Relaxed structures: ReZr on amorphous Al2O3

The learned potential PET-MAD made the oxide and the electrode by melting and quenching. DFT then relaxed the atoms toward forces of 0.1 eV/Å.

A periodic stack of oxide and electrode (Al58O87Re32Zr32), relaxed in r2SCAN:
209
Lattice="10.5 0 0 0 10.5 0 0 0 26.6665" pbc="T T T"
Al 9.861 3.152 0.405
O 7.352 8.2 0.352
Al 5.924 7.103 0.461
O 1.706 5.659 0.57
Al 0.066 6.076 0.753
O 6.754 5.596 0.964
O 9.014 1.641 1.09
O 1.152 2.871 1.093
O 4.203 1.606 1.214
O 4 4.342 1.238
O 6.512 3.013 1.322
O 2.162 9.182 1.327
Al 9.816 0.056 1.436
Al 4.746 10.45 1.401
O 9.762 4.645 1.509
O 6.494 10.481 1.528
Al 7.358 1.532 1.706
Al 2.589 5.143 1.946
Al 4.872 2.996 2.015
O 5.461 7.966 1.997
O 0.048 7.291 2.113
O 0.718 0.657 2.241
Al 7.125 8.829 2.173
Al 1.65 7.94 2.437
O 8.741 9.673 2.611
Al 6.962 5.654 2.736
O 2.91 6.758 2.697
Al 1.224 2.422 2.777
Al 2.21 10.416 2.86
O 7.801 7.213 2.952
O 4.005 10.095 2.963
O 1.961 4.229 3.333
Al 9.561 4.309 3.258
Al 4.507 7.176 3.324
O 7.825 4.289 3.404
O 7.586 1.591 3.483
O 5.404 5.679 3.53
Al 9.44 7.263 3.536
O 2.406 1.508 3.704
O 5.327 3.056 3.713
O 10.284 2.799 3.761
O 1.434 9.077 3.811
Al 8.099 0.023 4.108
O 9.9 5.699 4.199
O 6.574 9.668 4.157
Al 7.115 3.042 4.502
Al 4.838 9.86 4.54
O 4.362 8.188 4.737
Al 4.818 4.409 4.855
O 9.652 0.18 4.996
Al 2.228 4.662 5.108
O 9.82 7.895 5.149
Al 0.332 9.319 5.238
Al 10.015 1.924 5.326
O 3.591 5.79 5.286
Al 2.741 1.78 5.4
O 3.405 3.376 5.482
O 3.755 0.314 5.7
O 8.433 2.565 5.737
O 6.336 4.166 5.732
Al 10.032 6.175 6.02
O 1.093 1.927 6.128
O 0.888 4.993 6.136
Al 4.246 7.189 6.234
O 5.863 6.851 6.634
O 1.301 9.367 6.632
O 8.571 5.562 6.788
Al 6.773 5.448 7.001
Al 2.84 10.103 7.186
O 3.559 8.391 7.348
Zr 7.751 2.814 7.796
Re 1.371 5.414 8.175
Zr 1.045 2.317 8.446
Zr 1.381 8.076 8.498
Zr 4.901 1.756 8.584
Re 3.535 4.249 8.715
Zr 9.05 5.327 8.951
Zr 4.729 8.994 9.075
Zr 7.504 0.095 9.216
Re 5.919 4.455 9.265
Re 6.444 6.916 9.534
Re 2.645 0.504 9.578
Re 0.154 10.384 9.931
Re 9.302 2.327 9.991
Re 1.042 4.281 10.338
Zr 8.626 8.087 10.267
Zr 3.741 6.242 10.384
Re 5.3 0.474 10.976
Zr 3.539 3.082 11.119
Zr 6.889 2.81 11.214
Zr 0.6 6.707 11.16
Zr 2.66 9.123 11.45
Re 8.259 0.203 11.709
Re 9.209 4.527 11.691
Re 7.067 5.827 11.678
Zr 0.792 1.678 11.921
Zr 6 8.611 12.051
Re 10.461 9.267 12.143
Re 3.583 0.737 12.836
Re 5.006 4.977 12.792
Re 3.397 6.868 13.083
Re 9.066 2.581 13.271
Zr 1.135 4.886 13.412
Zr 8.848 7.243 13.485
Zr 6.172 1.026 13.813
Re 1.228 7.773 13.996
Re 9.339 10.483 14.078
Re 1.452 10.272 14.232
Re 3.816 9.074 14.317
Zr 3.759 3.195 14.443
Zr 7.147 4.029 14.491
Zr 5.88 6.872 14.64
Re 0.753 2.102 14.787
Re 7.284 9.273 14.871
Re 9.67 4.109 15.722
Re 3.487 0.941 15.854
Zr 2.982 6.359 15.935
Re 0.331 6.387 15.96
Zr 8.515 1.622 16.094
Re 9.868 9.114 16.178
Re 1.763 3.84 16.27
Re 5.119 4.878 16.361
Re 5.324 9.447 16.385
Re 5.834 1.526 16.456
Zr 8.25 6.721 16.518
Re 2.181 8.949 16.505
Zr 0.939 0.797 17.18
Zr 7.079 3.965 17.761
Zr 3.722 3.009 17.946
Zr 7.617 9.668 17.89
Zr 5.294 7.189 17.997
Zr 10.443 4.486 18.25
Zr 0.387 7.822 18.334
Zr 3.688 10.017 18.422
Al 8.066 6.866 19.192
O 4.331 8.311 19.77
O 3.18 3.452 19.938
O 6.847 9.945 19.955
Al 1.869 2.048 20.071
O 1.15 6.257 20.099
Al 8.346 4.033 20.233
O 6.578 4.226 20.201
O 6.425 6.929 20.201
O 9.34 7.691 20.174
O 0.691 3.494 20.37
Al 2.169 4.801 20.459
O 8.314 2.267 20.587
O 0.499 0.771 20.723
Al 6.019 8.625 20.793
Al 7.089 0.966 20.868
Al 5.669 5.475 20.941
O 3.892 5.833 21.132
Al 10.263 6.645 21.194
O 9.368 5.083 21.36
Al 3.481 7.875 21.354
Al 9.606 1.465 21.47
O 2.002 8.867 21.593
O 5.65 1.344 21.679
O 2.695 1.381 21.7
Al 1.552 0.047 21.921
O 8.458 0.227 21.929
O 4.751 9.016 22.036
Al 0.132 4.069 22.223
O 1.797 4.666 22.249
O 7.178 8.214 22.294
Al 4.214 1.826 22.47
O 10.125 2.486 22.775
O 6.073 5.58 22.767
O 4.424 3.569 22.936
Al 3.316 5.179 22.895
O 0.086 7.152 22.946
O 2.995 7.13 23.015
Al 8.097 9.489 23.06
Al 1.505 8.262 23.314
Al 6.567 7.111 23.534
O 0.843 10.018 23.479
Al 5.13 9.702 23.623
O 7.405 2.927 23.679
Al 6.007 3.997 23.681
O 9.864 4.69 23.816
O 6.76 10.276 23.928
O 4.21 0.718 23.973
Al 9.589 6.312 24.264
Al 9.31 3.054 24.391
O 5.222 8.008 24.359
O 9.152 9.07 24.378
Al 7.257 1.354 24.56
O 3.289 5.382 24.637
O 7.907 6.834 24.591
O 9.005 1.208 24.783
Al 3.659 7.147 24.851
Al 10.277 10.445 24.974
O 2.29 8.343 25.064
O 5.69 4.373 25.409
O 0.254 2.96 25.514
O 3.315 2.817 25.71
Al 4.422 1.37 25.75
O 6.12 1.667 25.792
O 1.416 0.533 25.866
Al 8.748 8.241 25.926
O 8.478 3.697 26.025
O 9.941 6.842 25.973
Al 3.996 4.638 26.069
Al 1.697 2.294 26.165
Al 2.399 9.61 26.304
O 4.432 6.593 26.4
O 4.102 10.134 26.404
Al 6.921 4.089 26.647
O 9.817 9.605 26.628

A periodic stack of oxide and electrode (Al58O87Re32Zr32), relaxed in r2SCAN:
209
Lattice="10.5 0 0 0 10.5 0 0 0 27.5281" pbc="T T T"
O 7.43 8.621 0.002
Al 3.447 6.139 0.21
Al 0.995 0.732 0.547
O 6.822 3.539 0.458
O 4.144 4.386 0.6
O 9.606 4.981 0.602
Al 6.404 1.86 0.74
O 6.815 6.056 0.701
O 4.626 1.564 0.799
O 2.329 10.032 0.915
Al 4.16 10.325 0.879
Al 3.436 2.857 1.029
O 10.486 7.87 1.033
O 1.84 6.162 1.101
Al 1.792 8.099 1.056
Al 7.913 4.767 1.191
Al 6.265 7.727 1.334
O 4.557 6.976 1.515
Al 0.137 5.995 1.743
O 5.554 9.584 1.688
O 0.264 1.489 1.969
O 6.827 1.459 2.382
O 2.732 2.868 2.621
O 7.984 4.289 2.837
O 2.385 8.072 2.798
O 8.718 9.907 2.807
Al 0.978 2.873 2.891
O 0.582 4.609 2.928
O 7.04 7.983 2.944
Al 6.84 10.194 2.893
O 9.41 6.633 3.046
Al 3.747 6.843 3.096
Al 9.899 0.702 3.42
Al 8.76 8.243 3.478
Al 7.198 2.843 3.612
O 3.119 5.337 3.702
O 5.45 3.251 4.029
O 8.631 1.767 4.062
Al 3.567 3.623 4.09
Al 8.549 5.344 4.212
O 0.589 1.955 4.338
Al 1.702 8.625 4.298
O 0.418 9.842 4.331
Al 1.265 5.351 4.504
O 4.632 7.471 4.478
O 6.256 9.88 4.532
Al 6.448 7.922 4.801
O 3.623 2.054 5.04
O 7.035 6.151 4.96
O 1.469 7.07 5.149
O 7.811 3.78 5.237
O 10.024 5.303 5.238
O 8.357 8.368 5.211
O 1.999 3.968 5.372
O 2.92 9.41 5.379
Al 5.288 2.41 5.71
Al 8.585 2.119 5.807
Al 3.187 0.6 5.863
Al 1.02 2.619 5.907
O 6.854 1.613 5.995
Al 3.989 8.048 6.049
Al 0.391 10.332 6.113
Al 6.771 4.904 6.215
Al 6.329 10.369 6.285
O 9.299 0.465 6.429
O 5.639 8.459 6.509
O 1.616 1.025 6.566
O 5.272 3.986 6.569
O 4.692 0.671 6.731
O 9.969 3.044 6.678
Al 9.702 4.83 6.928
O 0.216 8.767 6.89
Al 8.745 9.053 6.87
Al 1.207 7.261 6.986
O 2.963 7.401 7.342
O 8.048 5.212 7.42
O 0.376 5.898 7.743
Zr 4.409 4.069 8.529
Zr 6.475 8.75 8.61
Zr 4.869 0.811 8.949
Zr 8.302 0.88 9.016
Zr 7.242 5.648 9.354
Zr 3.9 7.064 9.415
Zr 0.322 5.541 9.986
Zr 9.046 8.486 10.017
Zr 1.742 10.062 10.018
Re 6.025 3.147 10.196
Zr 1.048 2.489 10.744
Re 4.269 9.354 10.761
Re 6.827 0.267 11.072
Re 3.856 1.609 11.228
Re 6.362 7.951 11.168
Zr 8.556 3.176 11.254
Re 9.819 0.276 11.404
Zr 3.294 4.727 11.473
Re 8.694 6.292 11.841
Re 6.141 5.226 11.963
Zr 0.857 7.881 12.043
Re 0.324 4.772 12.539
Re 1.938 0.04 12.598
Re 5.799 2.646 12.661
Zr 3.964 7.4 12.708
Re 8.331 9.006 12.7
Re 7.854 1.161 13.335
Re 10.363 2.067 13.368
Zr 2.799 2.666 13.427
Zr 5.003 10.213 13.41
Re 6.791 7.162 13.659
Re 2.265 5.773 14.148
Zr 7.904 4.198 14.21
Re 10.202 10.077 14.152
Re 4.974 5.035 14.255
Zr 9.635 6.972 14.602
Re 0.32 4.065 14.92
Zr 2.204 8.724 14.915
Zr 5.45 2.176 15.261
Re 4.772 7.757 15.46
Zr 7.446 9.541 15.451
Re 2.174 1.095 15.579
Re 2.852 3.939 15.869
Re 6.93 6.489 16.031
Zr 9.171 1.646 16.116
Re 4.271 10.327 16.404
Re 10.489 9.292 16.562
Re 6.87 3.895 16.898
Re 9.191 4.83 16.877
Zr 1.198 6.298 16.927
Re 0.808 2.948 17.17
Zr 4.432 5.548 17.196
Re 8.983 7.508 17.287
Re 6.65 1.175 17.457
Re 3.839 2.455 17.641
Re 6.081 8.48 17.756
Zr 1.563 0.539 18.035
Zr 3.284 8.335 18.064
Zr 8.253 9.954 18.693
Zr 7.378 6.14 18.833
Zr 4.721 0.388 19.072
Zr 9.514 3.059 19.056
Zr 2.141 3.977 19.125
Al 0.138 8.543 19.118
Zr 5.894 3.267 19.366
O 3.738 8.978 20.125
Al 5.543 8.472 20.296
O 9.184 9.148 20.348
O 0.481 3.244 20.607
O 1.041 9.074 20.679
O 5.16 4.798 20.919
O 7.546 6.064 20.915
O 2.425 5.112 20.976
O 7.121 3.082 21.302
Al 2.597 8.972 21.43
Al 6.672 4.73 21.846
Al 1.216 6.084 21.763
O 10.173 6.909 21.847
Al 10.089 8.795 21.806
Al 3.801 4.59 21.97
O 5.573 8.84 22.024
Al 1.177 3.112 22.206
O 2.391 7.395 22.23
Al 8.422 6.773 22.25
O 2.984 3.042 22.459
O 7.921 0.712 22.644
O 3.025 10.139 22.697
Al 6.721 2.13 22.783
O 8.514 8.417 22.87
O 0.832 4.734 23.001
O 0.43 1.703 23.116
O 7.631 5.51 23.238
O 5.25 1.085 23.301
O 5.513 3.644 23.284
O 0.4 9.427 23.297
Al 4.886 9.732 23.349
O 3.922 5.592 23.519
Al 9.223 1.54 23.578
Al 4.031 2.316 23.739
Al 7.873 9.784 23.734
Al 1.66 0.222 23.759
Al 3.078 7.09 23.805
O 8.098 2.858 23.926
O 3.996 8.434 24.446
O 2.582 1.506 24.603
Al 7.935 4.476 24.614
Al 0.639 5.301 24.639
O 1.438 6.895 24.629
O 6.418 9.581 24.686
Al 4.908 4.767 24.798
Al 0.505 8.479 24.841
O 8.973 0.31 24.869
O 3.972 3.33 25.289
O 9.498 4.975 25.29
O 1.753 9.666 25.353
O 6.52 4.638 25.618
Al 2.392 2.762 25.834
O 9.662 8.115 25.804
O 1.277 4.167 25.883
Al 3.281 8.989 25.966
O 4.505 5.877 26.264
Al 8.91 0.93 26.527
Al 6.423 9.721 26.458
O 9.651 2.446 26.706
Al 10.142 4.061 26.707
O 4.642 9.819 26.749
O 7.166 0.802 27.017
O 2.808 7.795 27.133
Al 5.752 4.903 27.266
Al 9.327 8.626 27.412
O 2.11 2.134 27.485
O 10.003 10.358 27.454

A periodic stack of oxide and electrode (Al58O87Re32Zr32), relaxed in r2SCAN:
209
Lattice="10.5 0 0 0 10.5 0 0 0 27.2394" pbc="T T T"
O 5.04 2.458 0.158
O 4.346 5.257 0.23
O 0.014 7.295 0.258
Al 6.081 8.487 0.419
O 6.093 10.203 0.405
O 0.693 1.621 0.633
O 7.275 4.173 0.602
Al 5.591 4.09 0.717
Al 0.903 3.406 0.899
O 7.803 8.042 0.853
Al 2.779 5.282 1.1
Al 5.856 1.176 1.185
O 0.637 9.52 1.177
O 4.846 7.918 1.471
O 2.577 3.595 1.694
Al 8.24 3.438 1.816
O 9.982 3.818 1.869
Al 0.742 0.525 2.028
O 7.439 1.733 2.03
O 1.983 6.602 1.99
Al 0.516 7.808 1.979
O 4.519 1.292 2.432
O 5.286 4.084 2.584
Al 7.915 7.715 2.625
Al 3.876 2.949 2.686
O 9.467 6.828 2.692
O 9.897 0.735 3.128
Al 8.149 0.579 3.24
O 6.482 6.765 3.209
Al 4.815 7.587 3.15
O 1.928 0.516 3.294
O 8.062 4.397 3.342
O 7.748 9.322 3.404
Al 3.648 0.155 3.52
Al 9.748 5.193 3.521
Al 6.448 5.041 3.716
O 1.049 4.885 3.84
Al 1.945 6.513 3.834
O 0.963 8.055 3.769
O 3.75 6.435 4.047
O 4.324 9.08 3.966
O 3.171 3.049 4.259
Al 0.396 0.455 4.673
O 7.693 0.891 4.905
Al 1.573 3.53 4.936
O 4.239 0.709 5.067
O 0.466 2.141 5.246
O 9.619 5.696 5.338
O 9.708 9.678 5.344
Al 7.846 9.485 5.356
O 6.559 5.242 5.496
Al 4.14 2.361 5.608
Al 0.607 8.489 5.58
O 1.821 6.766 5.703
O 1.62 10.025 5.733
O 7.662 7.781 5.816
Al 4.528 9.538 5.83
O 5.761 2.857 6.037
Al 8.072 6.123 6.001
Al 3.584 6.434 5.956
Al 7.287 1.891 6.333
O 3.825 4.715 6.255
O 6.245 9.713 6.337
O 4.517 7.818 6.392
O 1.009 4.211 6.496
O 2.842 2.317 6.729
Al 0.508 5.959 6.787
O 8.662 2.859 6.924
Al 5.483 4.513 6.907
Al 10.446 2.686 7.015
Al 2.147 0.672 7.056
O 0.035 7.748 7.16
O 3.788 10.33 7.4
O 8.025 6.087 7.766
Zr 6.329 7.598 7.755
Zr 5.862 0.159 8.232
Zr 2.552 3.958 8.206
Zr 10.171 9.559 8.749
Zr 8.444 1.686 8.964
Re 0.792 1.414 9.149
Zr 7.291 4.653 9.253
Zr 9.382 6.895 9.318
Re 4.771 5.577 9.434
Zr 2.454 6.983 9.51
Zr 3.133 10.481 9.52
Re 7.63 9.28 9.816
Zr 10.443 3.973 10.159
Re 4.818 8.642 10.256
Zr 4.688 2.769 10.401
Re 6.614 6.991 10.766
Re 6.419 0.679 10.907
Re 2.585 4.76 11.182
Re 1.991 2.148 11.262
Re 7.774 2.936 11.537
Zr 9.955 0.973 11.665
Zr 1.494 9.079 11.726
Re 8.693 5.449 11.752
Re 5.837 4.638 11.943
Re 0.775 6.322 11.894
Zr 8.918 8.429 12.035
Re 3.645 0.524 12.211
Zr 3.87 6.756 12.462
Zr 5.739 9.14 12.629
Re 5.467 2.193 13.186
Re 3.372 3.486 13.199
Zr 0.13 3.765 13.28
Re 6.934 6.598 13.365
Zr 7.721 0.82 13.521
Re 7.841 4.124 14
Zr 1.758 1.183 14.227
Zr 9.77 6.773 14.244
Re 5.299 4.755 14.544
Re 9.813 9.835 14.469
Zr 2.004 8.661 14.911
Re 7.458 8.679 14.946
Zr 2.265 5.353 15.029
Re 5.041 7.291 15.094
Re 9.426 2.101 15.186
Zr 4.965 10.399 15.215
Re 6.437 2.419 15.613
Re 3.847 2.628 15.794
Re 9.919 4.576 16.132
Zr 7.462 6.159 16.325
Re 7.655 0.435 16.437
Re 0.48 0.137 16.53
Re 1.33 3.024 16.502
Re 0.364 6.954 16.641
Re 3.312 7.225 16.868
Re 3.055 0.471 16.995
Re 7.807 3.651 17.244
Zr 4.632 4.7 17.308
Zr 8.973 8.836 17.341
Zr 5.535 8.553 17.816
Zr 9.697 2.1 18.111
Zr 5.54 1.266 18.18
Zr 1.641 8.778 18.221
Zr 1.264 5.172 18.358
Zr 2.668 2.332 18.815
Al 3.477 6.939 19.421
O 4.883 7.962 19.834
Al 7.921 3.668 19.89
O 5.894 10.469 20.065
O 9.342 2.553 20.164
O 2.071 7.922 20.151
O 0.442 5.181 20.474
O 3.913 2.217 20.776
O 1.382 2.177 20.895
O 6.61 2.688 20.858
Al 4.873 9.296 20.971
O 9.264 7.874 21.06
Al 6.882 0.912 21.177
Al 1.658 4.033 21.161
O 8.2 5.051 21.201
Al 9.63 6.17 21.207
O 3.283 10.109 21.25
O 0.429 10.259 21.183
Al 10.161 1.51 21.336
O 8.54 0.412 21.399
Al 5.01 3.407 21.406
Al 1.815 9.134 21.352
Al 2.759 1.25 21.677
O 5.368 5.14 21.782
Al 9.429 9.421 21.783
Al 6.999 5.009 22.514
O 3.001 6.449 22.538
O 5.157 8.47 22.535
O 6.057 0.583 22.711
Al 4.739 6.616 22.847
O 10.307 6.191 22.861
O 10.177 2.307 22.976
O 2.037 3.746 22.995
O 1.444 8.619 22.985
O 2.044 0.852 23.25
O 4.777 3.026 23.191
Al 1.486 6.873 23.25
O 7.299 3.503 23.423
O 6.623 6.425 23.525
O 9.654 9.752 23.564
Al 6.193 2 23.869
Al 3.522 3.971 24.033
Al 5.415 9.809 23.97
Al 0.906 10.063 24.012
Al 1.296 2.3 24.055
Al 8.863 2.868 24.052
Al 9.838 5.839 24.546
O 7.912 1.46 24.629
O 4.249 5.528 24.607
O 7.069 9.212 24.582
Al 7.075 7.455 24.845
Al 8.49 10.303 24.806
O 9.585 4.189 24.905
O 0.991 6.406 24.911
O 4.24 8.896 24.916
O 5.164 1 24.961
O 0.46 1.116 25.163
O 2.862 2.783 25.226
O 8.734 7.07 25.388
O 1.312 9.285 25.587
Al 3.94 1.582 26.092
Al 4.395 6.469 26.104
Al 3.008 9.154 26.069
O 5.962 7.298 26.24
O 9.304 9.812 26.343
Al 1.305 6.582 26.576
O 2.914 7.351 26.622
Al 0.558 0.094 26.652
O 3.032 0.261 26.804
Al 9.108 8.11 26.859
O 1.438 4.908 27.208

A periodic stack of oxide and electrode (Al58O87Re32Zr32), relaxed in r2SCAN:
209
Lattice="10.5 0 0 0 10.5 0 0 0 27.6138" pbc="T T T"
O 7.789 9.857 0.079
Al 3.517 1.452 0.198
O 4.395 2.986 0.157
Al 9.134 5.515 0.416
O 5.482 7.738 0.397
Al 1.905 5.882 0.545
O 4.961 0.207 0.557
O 8.587 3.802 0.665
Al 4.303 9.069 0.721
Al 9.646 9.854 0.738
Al 5.948 3.433 0.818
O 7.93 6.577 0.916
Al 6.654 0.306 1.022
O 9.611 1.061 0.968
O 0.212 5.466 1.147
O 0.983 9.81 1.173
O 6.938 2.032 1.276
O 2.252 7.474 1.344
Al 6.361 6.596 1.54
Al 1.009 1.154 1.579
Al 8.803 2.387 1.787
O 5.531 4.964 1.758
O 2.882 1.461 2.017
O 2.38 4.88 2.094
O 9.354 8.834 2.124
O 0.201 2.775 2.272
O 3.995 9.224 2.511
Al 0.707 4.439 2.56
O 6.767 9.954 2.629
Al 3.989 5.04 2.779
Al 2.846 7.918 2.892
Al 7.922 8.634 3.107
O 6.752 7.284 3.162
O 4.132 6.739 3.3
O 0.404 0.53 3.372
Al 0.057 9.325 3.402
O 8.421 2.192 3.536
Al 3.468 2.1 3.552
Al 5.232 10 3.579
O 5.102 1.232 3.95
O 4.052 3.768 3.954
O 1.478 8.289 3.963
Al 0.007 2.15 4.108
O 10.4 4.384 4.135
O 1.934 2.551 4.422
Al 5.481 7.15 4.443
O 9.084 8.774 4.451
Al 6.974 1.819 4.58
O 5.441 8.865 4.912
O 2.283 5.768 5.037
Al 2.514 4.042 5.285
Al 1.619 7.281 5.502
O 7.45 0.491 5.644
O 6.592 3.209 5.63
O 5.54 5.922 5.587
O 10.06 1.818 5.825
Al 10.286 4.993 5.776
O 10.445 6.797 5.877
Al 9.4 8.228 6.081
Al 5.272 4.345 6.2
O 1.067 3.948 6.548
O 3.67 3.789 6.612
O 8.765 4.895 6.702
O 10.158 9.688 6.69
Al 8.94 0.701 6.78
O 7.939 7.633 6.846
O 2.081 8.352 6.8
O 2.015 0.802 6.869
Zr 6.578 9.273 6.881
Al 0.843 2.144 7.099
Al 7.562 3.659 7.103
Al 1.233 9.825 7.608
O 8.273 2.238 7.804
O 6.093 4.37 7.848
Al 8.509 6.279 7.971
Zr 3.55 1.033 8.361
Zr 2.438 4.435 8.381
Zr 3.213 7.895 8.592
Zr 7.154 0.84 9.126
Re 5.215 9.446 9.091
Zr 5.757 6.374 9.153
Zr 9.785 2.73 9.47
Zr 0.4 7.062 9.576
Zr 5.357 3.565 9.987
Re 2.438 2.574 10.223
Re 2.347 9.884 10.285
Re 8.288 5.75 10.398
Re 3.451 5.617 10.523
Zr 10.138 10.116 10.597
Zr 7.277 8.576 10.706
Zr 4.751 0.511 11.391
Re 8.327 3.524 11.44
Zr 1.005 4.635 11.52
Re 4.59 8.099 11.507
Re 1.934 7.692 11.581
Re 7.569 1.125 11.718
Re 9.631 7.379 11.857
Zr 6.171 5.826 12.321
Re 2.085 1.188 12.357
Re 3.763 3.487 12.352
Re 6.089 2.972 12.787
Zr 10.087 1.872 13.036
Re 8.401 9.812 13.106
Re 3.331 5.87 13.198
Re 9.234 4.93 13.278
Re 0.414 9.275 13.314
Re 5.809 9.254 13.369
Re 0.883 6.484 13.745
Zr 3.109 8.706 13.987
Zr 4.361 1.169 14.364
Zr 1.794 3.539 14.464
Zr 8.633 7.517 14.477
Re 1.543 0.633 14.819
Zr 7.655 2.15 14.911
Re 7.48 4.939 14.948
Zr 4.858 4.016 15.328
Zr 5.65 7.176 15.312
Re 9.673 -0.001 15.449
Re 7.134 10.015 15.564
Re 10.31 5.1 15.687
Re 2.869 5.929 15.724
Zr 0.748 7.965 16.089
Re 4.806 9.776 16.265
Re 2.801 2.329 16.77
Zr 10.319 2.469 16.776
Re 2.431 9.975 16.878
Re 5.817 1.558 17.024
Re 8.693 8.859 17.25
Re 7.236 3.642 17.274
Re 5.655 5.625 17.46
Zr 8.515 6.115 17.529
Zr 1.492 4.706 17.743
Zr 3.513 7.54 17.739
Zr 6.224 8.679 18.179
Zr 8.094 0.924 18.275
Zr 4.427 3.694 18.533
Zr 0.361 10.075 18.534
Zr 3.757 0.66 18.742
O 9.068 6.146 19.639
Al 9.08 7.928 19.63
Al 9.768 4.539 19.792
O 1.052 5.023 19.981
O 0.112 8.735 20.225
O 3.746 3.911 20.621
O 8.805 0.702 20.69
O 3.223 1.075 20.747
O 0.817 2.11 21.216
O 6.377 5.804 21.2
O 8.073 8.269 21.193
Al 2.478 2.691 21.34
O 8.818 3.812 21.257
Al 9.614 2.114 21.412
Al 2.014 5.53 21.374
Al 4.829 4.994 21.519
Al 0.887 8.516 21.749
Al 8.664 9.842 21.818
O 3.636 6.304 21.93
O 2.548 9.086 22.004
Al 7.44 4.632 22.116
Al 6.912 7.261 22.09
O 1.012 6.79 22.239
Al 3.175 0.302 22.296
O 1.981 4.118 22.433
O 5.836 3.803 22.614
O 10.226 9.459 22.735
O 5.579 8.188 22.805
Al 3.76 7.926 22.853
O 3.373 2.076 22.991
O 7.462 10.189 23.062
O 9.247 1.936 23.173
O 7.73 6.085 23.255
O 4.144 10.138 23.576
Al 5.023 2.567 23.725
Al 5.877 9.827 23.807
Al 0.633 6.124 23.855
O 9.915 4.847 23.994
Al 2.46 3.714 24.09
Al 8.02 1.096 24.241
O 6.211 1.372 24.273
Al 9.969 3.111 24.331
O 10.096 7.45 24.52
O 3.133 7.936 24.543
Al 10.39 9.31 24.524
O 2.073 5.423 24.57
O 1.149 2.652 24.817
Al 8.676 6.312 24.79
O 4.102 3.608 24.864
O 1.355 10.154 25.053
O 8.908 10.198 25.103
Al 3.535 9.645 25.346
O 8.616 2.563 25.423
O 5.428 9.161 25.467
O 4.829 6.196 25.737
Al 2.944 6.498 25.704
O 7.569 7.569 25.677
Al 1.728 1.232 25.8
O 3.468 0.9 25.955
Al 5.827 7.566 26.161
O 8.851 5.288 26.264
Al 8.402 8.998 26.311
Al 4.548 4.395 26.416
Al 8.036 3.737 26.557
O 1.489 6.976 26.697
O 6.342 4.076 26.79
O 10.069 8.809 26.951
O 3.093 5.173 27.068
O 3.1 9.051 27.053
O 1.66 1.609 27.511
Al 1.425 8.521 27.59
